Relaxed structures from a DFT study of interstitial N in B4C (Cm)

They can include metastable forms and reference structures, such as a clean host or a free molecule. Learned potentials proposed many of the starting structures, and made any amorphous part.

A periodic cell (B96C24N, charge -3), relaxed in r2SCAN with forces of up to 0.17 eV/Å left:
121
Lattice="-4.8622 0 8.8409 -8.7521 -5.594 -0.0004 8.7521 -5.594 0.0004" pbc="T T T"
B 4.351 -2.819 0.033
B 0.937 -9.693 0.51
B -3.524 -7.01 0.531
B 0.901 -7.042 0.485
B 0.862 -4.193 0.511
B 5.246 -4.229 0.536
B 0.859 -1.385 0.531
B 5.251 -6.847 0.572
B -3.643 -4.388 0.576
B -1.886 -3.881 1.134
B -1.995 -9.267 1.349
B -2.008 -7.5 1.344
B -6.367 -6.474 1.345
B 2.391 -6.505 1.304
B -6.347 -4.655 1.341
B 2.375 -4.705 1.342
B -1.97 -1.383 1.303
B -0.494 -10.131 1.425
B 3.833 -7.471 1.409
B -0.544 -6.575 1.401
B -0.552 -4.846 1.392
B -4.951 -3.675 1.448
B -4.955 -7.494 1.46
B 3.801 -3.711 1.464
B -0.513 -0.634 1.451
N -1.502 -2.666 1.885
B 0.966 -7.026 2.246
B -3.432 -9.792 2.299
B 0.992 -9.71 2.273
B -7.793 -6.98 2.265
B -3.435 -6.98 2.289
B 5.231 -6.87 2.335
B -3.454 -4.253 2.277
B 0.936 -4.175 2.25
B -2.558 -8.385 2.808
B -6.91 -5.569 2.786
B 1.815 -5.599 2.779
B -4.37 -8.391 2.932
B 0.037 -5.621 2.89
B -8.678 -5.524 2.926
B -4.314 -2.784 2.895
B -2.615 -2.755 2.962
C 1.123 -8.361 3.099
C -3.273 -5.62 3.126
B -0.565 -2.757 3.11
C 0.955 -2.782 3.06
C 5.454 -5.506 3.188
B -4.623 -5.597 3.534
B 4.097 -5.623 3.542
B -0.228 -8.38 3.565
C -1.57 -8.392 4.081
C -5.957 -5.613 4.059
C 2.756 -5.596 4.073
C -1.637 -2.802 4.191
C -5.126 -8.403 4.405
C -9.431 -5.581 4.417
B -2.404 -5.608 4.434
C -0.68 -5.6 4.403
B -6.753 -2.792 4.401
C -5.029 -2.782 4.379
B 1.823 -2.805 4.406
B -11.155 -5.571 4.458
B -5.972 -6.973 4.946
B -5.869 -4.239 4.891
B -1.528 -9.741 4.974
B -1.531 -7.036 4.96
B 2.832 -6.943 4.96
B -1.536 -4.154 4.973
B 2.778 -4.238 4.952
B -1.543 -1.442 4.977
B -4.372 -3.697 5.734
B -4.47 -9.308 5.794
B -4.47 -7.501 5.782
B 1.401 -7.512 5.85
B -8.798 -6.499 5.788
B -0.025 -6.505 5.787
B -8.762 -4.706 5.782
B -2.974 -4.706 5.848
B -0.041 -4.711 5.78
B -7.309 -3.729 5.772
B -4.406 -1.877 5.771
B -2.993 -10.255 5.875
B -7.405 -7.492 5.861
B -3 -6.526 5.859
B 1.346 -3.713 5.865
B -2.985 -0.881 5.871
B -5.768 -4.264 6.605
B -1.462 -7.024 6.708
B -5.927 -6.948 6.722
B 2.818 -4.269 6.744
B -10.206 -4.163 6.718
B -1.483 -4.189 6.706
B -5.859 -1.383 6.73
B -1.487 -1.414 6.714
B -5.023 -8.399 7.214
B -9.348 -5.611 7.249
B -0.59 -5.586 7.235
B -6.732 -2.907 7.229
B -4.96 -2.813 7.178
B -6.812 -8.4 7.337
B -11.139 -5.573 7.331
B -2.397 -5.609 7.314
C -1.282 -8.389 7.546
C -5.848 -5.566 7.514
C -1.379 -2.806 7.54
C 2.925 -5.632 7.613
B -2.631 -8.383 7.996
B -2.721 -2.793 8.022
B -7.208 -5.087 8.125
C -3.992 -8.375 8.447
B 1.683 -6.013 8.469
C 0.267 -5.539 8.54
C -7.379 -3.549 8.523
C -4.063 -2.785 8.522
C -8.5 -5.715 8.577
B -4.81 -11.112 8.812
C -7.525 -8.397 8.832
C -11.856 -5.556 8.811
B -4.883 -5.635 8.777
C -3.131 -5.604 8.788
B -9.047 -2.842 8.809

A periodic cell (B96C24N, charge -1), relaxed in r2SCAN with forces of up to 0.25 eV/Å left:
121
Lattice="-4.8622 0 8.8409 -8.7521 -5.594 -0.0004 8.7521 -5.594 0.0004" pbc="T T T"
B 8.605 -5.53 0.004
B -4.397 -2.837 0.003
B 0.771 -9.69 0.522
B -3.366 -7.04 0.494
B 0.874 -6.997 0.513
B 5.213 -7.003 0.534
B -3.516 -4.278 0.534
B 5.364 -4.336 0.524
B 0.885 -4.092 0.504
B 0.563 -1.412 0.528
N -5.914 -7.349 0.811
B 2.379 -6.494 1.333
B -6.743 -6.345 1.273
B 2.421 -4.697 1.318
B -6.471 -4.638 1.334
B -1.947 -9.295 1.364
B -4.691 -7.724 1.367
B -1.914 -7.516 1.356
B 3.778 -7.512 1.435
B -0.54 -6.483 1.441
B -0.555 -4.667 1.428
B 3.954 -3.853 1.422
B -4.983 -3.733 1.432
B -2.008 -3.713 1.356
B -2.063 -1.91 1.365
B -0.612 -10.237 1.47
B -0.728 -0.837 1.468
B 0.886 -9.724 2.287
B -3.378 -7.017 2.255
B 0.957 -6.993 2.267
B -3.453 -4.255 2.278
B 5.412 -4.299 2.278
B 0.968 -4.146 2.253
B -3.473 -1.416 2.292
B 0.763 -1.367 2.291
B -2.516 -8.429 2.804
B -7.019 -5.567 2.787
B 1.838 -5.578 2.775
B -2.585 -2.826 2.806
B -4.284 -8.478 2.893
B -8.809 -5.559 2.945
B 0.044 -5.577 2.9
B -4.382 -2.83 2.912
C 1.066 -8.353 3.103
C -3.307 -5.641 3.093
C 5.479 -5.647 3.124
C 1.05 -2.765 3.075
B -4.659 -5.611 3.548
B -0.271 -8.401 3.579
B 4.126 -5.608 3.572
B -0.286 -2.789 3.57
C -6.007 -5.594 4.038
C -1.596 -8.421 4.109
C 2.782 -5.601 4.07
C -1.621 -2.81 4.089
C -5.064 -8.409 4.361
C -9.48 -5.591 4.44
B -2.426 -5.611 4.416
C -0.691 -5.602 4.391
B -6.821 -2.803 4.425
C -5.092 -2.814 4.399
B 1.935 -2.784 4.391
B -2.434 -0.041 4.459
B -5.933 -6.954 4.913
B -1.552 -7.046 4.944
B 2.811 -6.964 4.944
B -5.943 -4.243 4.941
B 2.817 -4.23 4.914
B -1.573 -9.774 4.98
B -1.557 -4.171 4.954
B -1.569 -1.47 4.991
B -4.422 -9.296 5.739
B -4.416 -7.493 5.727
B -7.374 -7.481 5.844
B -8.824 -6.518 5.801
B -2.995 -6.509 5.842
B -0.051 -6.507 5.765
B -8.823 -4.717 5.804
B -2.999 -4.695 5.848
B -0.055 -4.702 5.77
B -4.426 -3.713 5.769
B 1.376 -3.698 5.831
B -4.429 -1.916 5.766
B -3.017 -10.303 5.859
B 1.371 -7.494 5.856
B -7.389 -3.715 5.865
B -3.011 -0.939 5.884
B 2.895 -4.21 6.649
B -5.849 -6.963 6.665
B -1.491 -7.03 6.691
B 2.892 -6.977 6.689
B -10.268 -4.199 6.726
B -5.861 -4.22 6.695
B -1.5 -4.172 6.714
B -1.501 -1.487 6.758
B -4.969 -8.379 7.168
B -0.622 -5.612 7.207
B -4.946 -2.797 7.223
B -6.73 -8.406 7.294
B -9.398 -5.631 7.251
B -2.411 -5.594 7.314
B -6.774 -2.807 7.333
B -11.227 -5.607 7.354
C -1.38 -8.405 7.527
C -5.732 -5.6 7.515
C 2.968 -5.569 7.47
C -1.351 -2.873 7.577
B 1.636 -5.65 7.938
B -2.723 -8.383 8.002
B -7.077 -5.615 7.989
C -4.068 -8.349 8.49
C 0.333 -5.677 8.497
C -8.409 -5.644 8.516
C -4.034 -2.712 8.511
B -2.501 -2.497 8.516
B -0.28 -2.932 8.745
C -7.382 -8.453 8.795
B -4.853 -5.564 8.837
C -3.127 -5.574 8.802
C -12.073 -5.473 8.797
C -7.522 -2.828 8.826

A periodic cell (B96C24N, charge +1), relaxed in r2SCAN with forces of up to 0.23 eV/Å left:
121
Lattice="-4.8622 0 8.8409 -8.7521 -5.594 -0.0004 8.7521 -5.594 0.0004" pbc="T T T"
B 4.321 -8.365 0
B -0.028 -0.018 0.017
B 0.853 -9.78 0.536
B 0.925 -7.095 0.518
B -3.491 -6.938 0.529
B 5.153 -6.891 0.535
B -3.609 -4.222 0.545
B 1.056 -4.224 0.503
B 5.281 -4.207 0.52
B 0.842 -1.465 0.545
B 2.411 -6.526 1.325
B 2.541 -4.761 1.345
B -1.976 -9.272 1.353
B -4.939 -7.475 1.431
B -1.973 -7.475 1.35
B 3.756 -7.485 1.442
B -0.49 -6.568 1.427
B -6.385 -6.516 1.364
B -0.207 -4.853 1.435
B -6.41 -4.716 1.357
B 3.867 -3.696 1.433
B -2.319 -3.496 1.426
B -2.126 -1.76 1.395
B -0.579 -10.281 1.452
B -5.034 -3.688 1.45
B -0.609 -0.894 1.462
N -1.024 -3.801 1.842
B -3.406 -9.778 2.277
B 1.025 -7.085 2.277
B -3.426 -6.94 2.275
B 5.202 -6.892 2.319
B -7.821 -4.198 2.291
B -3.574 -4.168 2.337
B 1.186 -4.232 2.311
B 0.92 -1.459 2.295
B -2.545 -8.365 2.798
B 1.942 -5.66 2.819
B -6.947 -5.62 2.809
B -4.346 -8.372 2.906
B -8.74 -5.608 2.93
B -2.75 -2.687 2.913
B 0.166 -5.688 2.962
B -0.524 -3.09 2.988
B -4.486 -2.75 2.954
C 1.082 -8.427 3.126
C -3.32 -5.562 3.102
C 5.445 -5.528 3.119
C 1.039 -2.845 3.08
B -0.269 -8.422 3.589
B -4.655 -5.598 3.611
B 4.133 -5.569 3.656
C -1.605 -8.393 4.09
C -6.001 -5.598 4.1
C 2.799 -5.628 4.15
C -1.633 -2.775 4.061
C -5.099 -8.391 4.387
B -11.178 -5.595 4.43
C -9.455 -5.596 4.41
B -2.419 -5.584 4.404
C -0.665 -5.597 4.389
C -5.141 -2.795 4.443
B 1.877 -2.806 4.415
B -6.84 -2.815 4.474
B -5.953 -6.967 4.946
B -1.549 -7.028 4.934
B -1.556 -4.132 4.913
B -1.525 -1.453 4.93
B -1.57 -9.752 4.959
B 2.8 -6.976 5.003
B -5.961 -4.25 4.982
B 2.796 -4.235 4.955
B -4.439 -9.297 5.763
B -4.432 -7.496 5.757
B -8.805 -6.496 5.783
B -2.998 -6.498 5.834
B -0.046 -6.494 5.772
B -8.817 -4.7 5.782
B -3.001 -4.682 5.84
B -0.051 -4.685 5.752
B -4.444 -3.713 5.789
B -4.439 -1.918 5.804
B -3.014 -10.289 5.857
B -7.394 -7.477 5.858
B 1.359 -7.492 5.894
B -7.401 -3.715 5.901
B 1.36 -3.709 5.859
B -3.001 -0.929 5.855
B -1.502 -9.768 6.707
B -5.863 -6.973 6.7
B -1.484 -7.013 6.676
B -5.878 -4.231 6.734
B -1.482 -4.16 6.678
B 2.882 -4.223 6.698
B -5.872 -1.388 6.74
B -1.487 -1.427 6.697
B -4.998 -8.4 7.213
B -9.378 -5.592 7.227
B -0.609 -5.58 7.193
B -6.789 -8.39 7.325
B -11.172 -5.609 7.34
B -2.378 -5.601 7.297
B -4.994 -2.821 7.257
B -6.807 -2.796 7.372
C -1.379 -8.376 7.51
C 3.004 -5.592 7.535
C -1.343 -2.8 7.52
C -5.718 -5.609 7.557
B -2.723 -8.427 7.968
B -7.073 -5.584 8.007
B 1.654 -5.585 7.988
B -2.685 -2.784 7.991
C -4.047 -8.442 8.498
C -8.417 -5.567 8.517
C 0.313 -5.564 8.5
C -4.013 -2.832 8.534
B -9.222 -8.378 8.838
C -7.491 -8.374 8.817
B -4.765 -5.651 8.814
C -11.906 -5.626 8.831
C -3.041 -5.628 8.796
C -7.603 -2.743 8.834

A periodic cell (B96C24N, charge -2, net moment 1 μB), relaxed in r2SCAN with forces of up to 0.12 eV/Å left:
121
Lattice="-4.8622 0 8.8409 -8.7521 -5.594 -0.0004 8.7521 -5.594 0.0004" pbc="T T T"
B -0.018 -5.584 0.008
B 0.918 -9.714 0.51
B -3.455 -7.006 0.497
B 0.863 -7.012 0.52
B -3.594 -4.313 0.518
B 5.259 -4.293 0.517
B 0.849 -4.132 0.539
B 1.067 -1.357 0.493
B 5.172 -6.962 0.551
B -1.959 -9.35 1.333
B -1.967 -7.532 1.329
B 2.35 -6.484 1.333
B -6.199 -6.431 1.326
B -6.319 -4.658 1.297
B 2.365 -4.679 1.341
B -0.468 -10.246 1.441
B -4.871 -7.493 1.41
B 3.722 -7.516 1.425
B -0.566 -6.509 1.437
B -0.619 -4.7 1.448
B -2.154 -3.859 1.37
B -4.998 -3.711 1.409
B 3.817 -3.717 1.419
B -2.257 -2.125 1.412
B -0.198 -0.766 1.485
N -0.985 -1.839 1.879
B 1.058 -9.705 2.272
B -7.512 -6.954 2.259
B -3.392 -7.019 2.252
B 0.945 -6.985 2.278
B 5.181 -7.043 2.301
B -3.565 -4.31 2.281
B 5.327 -4.263 2.259
B 0.932 -4.11 2.284
B -2.531 -8.433 2.774
B 1.811 -5.563 2.788
B -6.778 -5.521 2.78
B -4.334 -8.42 2.888
B 0.021 -5.573 2.91
B -8.541 -5.498 2.913
B -4.47 -2.853 2.927
B -2.764 -2.926 2.882
C 1.111 -8.346 3.108
C -3.293 -5.68 3.092
C 5.441 -5.645 3.087
C 1.042 -2.709 3.072
B -0.497 -2.536 3.057
B -0.242 -8.39 3.552
B -4.615 -5.608 3.585
B 4.106 -5.625 3.584
C -1.646 -2.869 4.022
C -1.579 -8.405 4.064
C -5.929 -5.565 4.13
C 2.762 -5.598 4.082
C -5.083 -8.392 4.374
C -9.382 -5.605 4.357
B -2.423 -5.615 4.412
C -0.694 -5.598 4.398
C -5.125 -2.806 4.427
B 1.877 -2.797 4.396
B -2.397 -0.039 4.379
B 1.928 -8.374 4.462
B -1.529 -9.779 4.909
B -5.938 -6.965 4.936
B -1.551 -7.042 4.939
B -1.544 -4.159 4.912
B 2.816 -4.228 4.935
B -1.551 -1.506 4.88
B 2.797 -6.942 4.983
B -5.935 -4.22 4.98
B -4.421 -9.303 5.746
B -4.426 -7.507 5.748
B -8.79 -6.526 5.726
B -8.782 -4.718 5.747
B -2.979 -10.296 5.81
B -7.374 -7.498 5.841
B -3.006 -6.514 5.843
B -0.054 -6.499 5.78
B -3.002 -4.694 5.834
B -0.047 -4.705 5.762
B -4.428 -3.688 5.786
B 1.376 -3.72 5.845
B -4.437 -1.892 5.778
B -2.983 -0.923 5.823
B 1.362 -7.479 5.893
B -7.38 -3.706 5.872
B -1.473 -1.449 6.646
B -1.466 -9.783 6.651
B -5.86 -6.982 6.682
B -1.492 -7.026 6.687
B 2.876 -6.948 6.742
B -5.859 -4.214 6.718
B -1.49 -4.187 6.674
B 2.897 -4.249 6.693
B -4.982 -8.402 7.193
B -9.351 -5.629 7.164
B -0.614 -5.603 7.214
B -4.986 -2.776 7.239
B -6.77 -8.421 7.304
B -11.114 -5.587 7.28
B -2.419 -5.598 7.31
B -6.798 -2.814 7.361
C -1.364 -8.419 7.489
C -5.743 -5.605 7.521
C -1.341 -2.811 7.504
C 3.018 -5.583 7.561
B -2.7 -8.382 7.977
B -7.092 -5.61 7.98
B -2.679 -2.804 7.992
B 1.765 -5.681 8.354
C -4.032 -8.359 8.488
C -8.436 -5.645 8.473
C 0.301 -5.639 8.501
C -4.007 -2.765 8.517
C -7.475 -8.431 8.796
B -13.51 -5.572 8.811
C -3.15 -5.58 8.81
C -11.764 -5.55 8.776
C -7.58 -2.894 8.834
B -9.273 -2.827 8.829
B -0.455 -2.836 8.822

A periodic cell (B96C24N, net moment 1 μB), relaxed in r2SCAN with forces of up to 0.18 eV/Å left:
121
Lattice="-4.8622 0 8.8409 -8.7521 -5.594 -0.0004 8.7521 -5.594 0.0004" pbc="T T T"
B -4.393 -2.834 0.001
B 0.785 -9.696 0.513
B -3.39 -7.035 0.49
B 0.869 -7.006 0.516
B 5.217 -7.003 0.532
B -3.513 -4.274 0.535
B 5.366 -4.341 0.515
B 0.88 -4.11 0.514
B 0.568 -1.411 0.516
N -5.904 -7.331 0.824
B 2.374 -6.504 1.336
B -6.734 -6.308 1.26
B 2.409 -4.713 1.317
B -6.459 -4.619 1.347
B -1.957 -9.302 1.359
B -4.693 -7.742 1.383
B -1.934 -7.512 1.362
B 3.782 -7.509 1.435
B -0.55 -6.487 1.443
B -0.563 -4.674 1.432
B 3.938 -3.863 1.401
B -4.974 -3.725 1.433
B -2.006 -3.713 1.358
B -2.058 -1.911 1.365
B -0.611 -10.241 1.462
B -0.717 -0.844 1.458
B 0.885 -9.722 2.288
B -3.383 -7.015 2.272
B 0.95 -6.999 2.272
B -3.45 -4.253 2.279
B 5.39 -4.296 2.28
B 0.961 -4.156 2.259
B -3.469 -1.413 2.291
B 0.794 -1.378 2.283
B -2.515 -8.428 2.804
B -7.007 -5.558 2.793
B 1.834 -5.586 2.781
B -2.58 -2.824 2.807
B -4.285 -8.469 2.912
B -8.791 -5.559 2.94
B 0.037 -5.582 2.905
B -4.377 -2.826 2.914
C 1.065 -8.357 3.108
C -3.309 -5.639 3.095
C 5.471 -5.642 3.12
C 1.052 -2.767 3.073
B -0.267 -8.39 3.599
B -4.657 -5.602 3.564
B 4.121 -5.622 3.586
B -0.284 -2.809 3.578
C -6.007 -5.592 4.045
C -1.599 -8.416 4.108
C 2.776 -5.604 4.074
C -1.62 -2.81 4.091
C -5.067 -8.407 4.367
C -9.473 -5.591 4.431
B -2.427 -5.611 4.42
C -0.695 -5.601 4.395
B -6.815 -2.802 4.426
C -5.088 -2.811 4.4
B 1.935 -2.785 4.394
B -2.43 -0.034 4.448
B -5.938 -6.953 4.918
B -1.556 -7.044 4.95
B 2.813 -6.965 4.948
B -5.941 -4.239 4.945
B 2.816 -4.232 4.916
B -1.569 -9.771 4.973
B -1.561 -4.17 4.957
B -1.565 -1.465 4.98
B -4.423 -9.297 5.741
B -4.419 -7.491 5.731
B -3.015 -10.299 5.85
B -7.378 -7.483 5.845
B -8.818 -6.511 5.793
B -3 -6.509 5.847
B -0.052 -6.505 5.77
B -8.818 -4.71 5.797
B -0.058 -4.699 5.773
B -4.423 -3.713 5.769
B 1.373 -3.7 5.831
B -4.426 -1.915 5.767
B 1.371 -7.494 5.86
B -3.003 -4.694 5.851
B -7.385 -3.713 5.866
B -3.011 -0.936 5.872
B 2.894 -4.214 6.65
B -1.511 -9.786 6.718
B -5.854 -6.965 6.669
B -1.494 -7.027 6.695
B 2.897 -6.979 6.692
B -5.857 -4.221 6.699
B -1.507 -4.165 6.715
B -1.496 -1.471 6.744
B -4.972 -8.382 7.17
B -9.393 -5.621 7.243
B -0.626 -5.608 7.212
B -4.935 -2.802 7.224
B -6.733 -8.41 7.293
B -11.224 -5.599 7.334
B -2.415 -5.591 7.318
B -6.77 -2.808 7.336
C -1.376 -8.404 7.526
C -5.732 -5.602 7.516
C 2.969 -5.571 7.469
C -1.339 -2.854 7.567
B 1.634 -5.656 7.926
B -2.72 -8.378 7.996
B -7.079 -5.606 7.981
C -4.066 -8.355 8.488
C 0.334 -5.678 8.495
C -8.412 -5.643 8.515
C -4.028 -2.726 8.527
B -2.505 -2.509 8.476
B -0.283 -2.942 8.742
C -7.392 -8.462 8.793
B -4.859 -5.572 8.839
C -3.133 -5.583 8.803
C -12.075 -5.487 8.777
B 3.741 -5.531 8.839
C -7.518 -2.827 8.826

A periodic cell (B252C63N, charge -1), relaxed in r2SCAN:
316
Lattice="1.4589 0 13.2618 -10.6971 -8.391 -4.4211 10.6971 -8.391 4.4211" pbc="T T T"
B -8.688 -9.127 -3.158
B -8.431 -7.413 -3.087
B -5.305 -9.819 -2.173
B -5.396 -7.043 -2.149
B -4.434 -11.23 -1.631
B -8.977 -8.35 -1.641
B -4.51 -5.612 -1.632
B -6.213 -11.275 -1.531
B -6.308 -5.61 -1.521
C -5.252 -8.436 -1.336
B -6.611 -8.415 -0.895
B -2.193 -11.192 -0.845
B -2.21 -5.586 -0.848
C -7.956 -8.392 -0.393
C -3.522 -11.194 -0.321
C -3.553 -5.596 -0.345
C -2.652 -13.977 -0.014
B -0.006 -11.167 -0.001
B -4.381 -8.401 -0.007
C -2.642 -8.39 -0.027
C -2.659 -2.788 -0.02
B 0.757 -15.273 0.521
B 0.857 -12.595 0.523
B -3.51 -12.546 0.537
B -7.875 -9.751 0.492
B -3.498 -9.828 0.527
B 0.872 -9.733 0.521
B -7.887 -7.039 0.503
B -3.506 -6.957 0.518
B 0.874 -7.006 0.521
B -3.506 -4.233 0.524
B 0.891 -4.085 0.505
B 0.553 -1.4 0.529
B 2.373 -12.084 1.343
B -6.369 -10.287 1.328
B 2.378 -10.283 1.342
B -1.995 -9.277 1.345
B -1.994 -7.476 1.344
B -6.377 -6.509 1.331
B 2.383 -6.489 1.337
B 2.427 -4.694 1.322
B -1.998 -3.679 1.347
B -2.043 -14.847 1.365
B -2.014 -13.065 1.362
B -0.584 -12.075 1.436
B -0.574 -10.258 1.429
B -4.945 -9.303 1.43
B -4.951 -7.488 1.424
B -0.566 -6.478 1.429
B -0.555 -4.654 1.426
B -2.07 -1.873 1.36
B -0.666 -15.8 1.453
B -0.739 -0.816 1.462
B 0.861 -15.304 2.283
B -3.455 -12.551 2.285
B 0.931 -12.587 2.273
B 5.314 -12.58 2.271
B -7.807 -9.763 2.254
B -3.43 -9.809 2.277
B 5.316 -9.83 2.274
B 0.945 -9.748 2.268
B -7.812 -7.029 2.262
B -3.438 -6.967 2.27
B 0.945 -6.996 2.269
B 5.327 -6.994 2.273
B 5.432 -4.298 2.267
B -3.437 -4.221 2.274
B 0.97 -4.139 2.252
B 0.757 -1.35 2.286
B -2.587 -13.971 2.807
B 1.814 -11.176 2.788
B -2.558 -8.384 2.791
B 6.187 -8.408 2.795
B 1.832 -5.575 2.779
B -2.58 -2.792 2.797
B 0.018 -11.166 2.896
B -4.356 -8.393 2.909
B 4.394 -8.403 2.899
B 0.034 -5.57 2.897
C 1.048 -13.941 3.115
C -3.312 -11.177 3.11
C 5.439 -11.206 3.097
C -7.676 -8.399 3.096
C 1.073 -8.374 3.094
C -3.308 -5.594 3.099
C 5.484 -5.64 3.112
C 1.053 -2.756 3.073
B -0.294 -13.978 3.58
B -4.654 -11.184 3.591
B 4.098 -11.193 3.573
B -9.017 -8.404 3.58
B -0.27 -8.378 3.57
B 8.414 -8.388 3.557
B -4.649 -5.605 3.579
B 4.128 -5.597 3.556
B -0.284 -2.778 3.561
C -1.631 -13.987 4.087
C -5.995 -11.192 4.082
C 2.761 -11.186 4.081
C -1.607 -8.388 4.08
C 7.101 -8.393 4.111
C -5.989 -5.607 4.082
C 2.787 -5.591 4.067
C -1.622 -2.791 4.082
B 1.94 -13.982 4.415
C 3.671 -13.993 4.388
B -2.433 -11.185 4.426
C -0.695 -11.181 4.385
B 6.303 -11.198 4.423
B -6.807 -8.408 4.427
C -5.079 -8.401 4.41
B 1.943 -8.382 4.415
C 3.675 -8.391 4.393
B 10.536 -8.318 4.424
B -2.437 -5.596 4.421
C -0.7 -5.584 4.392
B 6.321 -5.603 4.438
B 1.94 -2.782 4.388
C 3.693 -2.816 4.369
B -1.553 -12.621 4.937
B 2.819 -12.552 4.94
B 2.809 -9.823 4.941
B -1.56 -9.749 4.944
B -1.559 -7.029 4.944
B 2.821 -6.949 4.938
B -1.569 -4.154 4.944
B 2.815 -4.229 4.926
B -5.943 -9.846 4.973
B 7.143 -9.755 4.956
B -5.936 -6.969 4.953
B 7.172 -7.028 4.965
B -0.031 -12.086 5.742
B -0.04 -10.283 5.748
B -0.065 -15.878 5.764
B 1.368 -14.898 5.843
B 1.381 -13.079 5.846
B 4.326 -13.099 5.758
B -4.44 -9.311 5.796
B 1.371 -9.291 5.844
B 4.312 -9.293 5.764
B -4.436 -7.508 5.786
B 1.373 -7.474 5.847
B 4.321 -7.49 5.766
B -0.05 -6.488 5.761
B -0.055 -4.688 5.759
B 1.37 -3.698 5.833
B 4.319 -3.694 5.756
B 1.374 -1.881 5.832
B -0.059 -0.896 5.756
B -2.989 -12.104 5.858
B 5.74 -12.11 5.854
B -2.996 -10.287 5.869
B 5.716 -10.296 5.858
B -7.385 -9.316 5.867
B -7.383 -7.496 5.851
B -3.007 -6.513 5.858
B 5.734 -6.495 5.866
B -3.008 -4.693 5.855
B 5.735 -4.68 5.855
B -1.451 -12.616 6.674
B 2.896 -12.569 6.688
B -5.873 -9.867 6.748
B -1.468 -9.769 6.689
B 2.881 -9.812 6.69
B 7.213 -9.768 6.709
B -5.879 -6.987 6.708
B -1.482 -7.02 6.694
B 2.887 -6.963 6.691
B 7.24 -7.006 6.71
B -1.492 -4.174 6.694
B 2.883 -4.215 6.682
B 3.765 -13.998 7.205
B -0.572 -11.19 7.188
B -5.017 -8.42 7.242
B 3.756 -8.391 7.21
B -0.61 -5.593 7.211
B 3.76 -2.794 7.204
B 1.972 -13.992 7.316
B -2.338 -11.213 7.312
B 6.324 -11.199 7.33
B -6.85 -8.389 7.341
B 1.964 -8.385 7.319
B 10.623 -8.336 7.347
B -2.41 -5.604 7.325
B 6.322 -5.585 7.335
B 1.963 -2.794 7.311
C -1.324 -13.977 7.509
C 3.029 -11.192 7.511
C -1.352 -8.396 7.521
C 7.37 -8.386 7.532
C -5.756 -5.603 7.525
C 3.016 -5.588 7.517
C -1.361 -2.8 7.519
C -5.712 -11.248 7.576
B 1.691 -11.19 7.992
B -2.7 -8.413 7.993
B 6.03 -8.382 8.008
B 1.678 -5.584 8.005
C 0.356 -11.187 8.497
C -4.032 -8.437 8.512
C 4.693 -8.395 8.506
C 0.337 -5.591 8.504
B -4.642 -11.318 8.745
B -0.468 -13.984 8.834
C 1.261 -13.991 8.81
C -2.989 -11.256 8.8
B 3.888 -11.194 8.841
C 5.615 -11.199 8.821
B -0.48 -8.392 8.842
C 1.251 -8.384 8.814
C 9.956 -8.366 8.831
C -7.706 -8.255 8.792
B -4.875 -5.614 8.839
C -3.14 -5.615 8.816
B 3.886 -5.587 8.848
C 5.614 -5.594 8.823
B -0.49 -2.804 8.841
C 1.244 -2.796 8.812
B 8.238 -8.387 8.857
B -3.84 -9.84 9.333
B 0.393 -15.423 9.359
B -3.855 -12.726 9.356
B 0.408 -12.552 9.355
B 4.757 -12.634 9.368
B 0.408 -9.823 9.361
B 4.76 -9.758 9.367
B 9.123 -9.823 9.369
B -4.007 -7.068 9.369
B 0.386 -6.951 9.366
B 4.751 -7.03 9.367
B 9.11 -6.949 9.382
B -3.995 -4.178 9.364
B 0.392 -4.23 9.373
B 4.763 -4.157 9.383
B 0.381 -1.367 9.364
N -6.392 -10.126 9.655
B 1.901 -14.892 10.184
B 1.908 -13.092 10.177
B -2.385 -12.127 10.184
B 6.265 -12.098 10.189
B -5.175 -10.518 10.205
B -2.385 -10.329 10.186
B 6.267 -10.296 10.189
B 1.91 -9.281 10.184
B 1.899 -7.481 10.183
B -2.493 -6.515 10.184
B 6.26 -6.497 10.185
B -2.485 -4.71 10.186
B 6.267 -4.694 10.198
B 1.907 -3.691 10.197
B 1.895 -1.896 10.187
B -1.05 -14.89 10.262
B -1.009 -13.087 10.273
B 3.318 -12.1 10.273
B 3.321 -10.281 10.273
B -1.018 -9.307 10.279
B 7.685 -9.303 10.285
B -1.056 -7.489 10.275
B 7.677 -7.483 10.291
B -5.47 -6.514 10.267
B 3.316 -6.495 10.277
B 3.323 -4.678 10.287
B -1.056 -3.713 10.278
B -1.059 -1.903 10.274
B 0.449 -15.396 11.1
B 0.48 -12.561 11.104
B 4.827 -12.619 11.118
B 0.484 -9.806 11.111
B 4.833 -9.771 11.115
B 9.209 -9.816 11.115
B 0.462 -6.961 11.116
B 4.828 -7.018 11.115
B 9.208 -6.97 11.123
B 0.469 -4.205 11.123
B 4.828 -4.159 11.145
B 0.454 -1.375 11.108
B 1.336 -13.976 11.619
B 5.705 -11.197 11.634
B 1.345 -8.381 11.63
B 10.085 -8.395 11.632
B 5.709 -5.605 11.63
B 1.383 -2.78 11.647
B -0.456 -13.982 11.742
B 3.909 -11.189 11.745
B -0.45 -8.39 11.745
B 3.915 -5.584 11.746
B -0.451 -2.79 11.75
B 8.287 -8.399 11.755
C 0.603 -11.183 11.927
C 4.967 -8.4 11.939
C 0.592 -5.586 11.943
B 3.598 -13.984 12.426
B 7.995 -11.2 12.419
B 3.626 -8.37 12.416
B 8.028 -5.638 12.389
C 2.252 -13.936 12.919
C 6.655 -11.206 12.924
C 2.288 -8.371 12.923
C 11.036 -8.395 12.919
C 6.698 -5.668 12.891
C 2.289 -2.7 12.941
B 3.83 -2.479 12.935
C 3.186 -11.176 13.238
C 7.572 -8.418 13.246
C 3.199 -5.57 13.23
B 5.835 -8.409 13.261
B 1.474 -5.56 13.26
B 6.706 -9.846 13.789
B 6.72 -6.989 13.782
B 8.218 -9.311 14.613
B 8.224 -7.508 14.608
B 5.254 -13.087 14.693
B 5.262 -9.308 14.693
B 5.265 -7.49 14.69
B 5.428 -3.855 14.678
C 11.201 -8.371 16.325
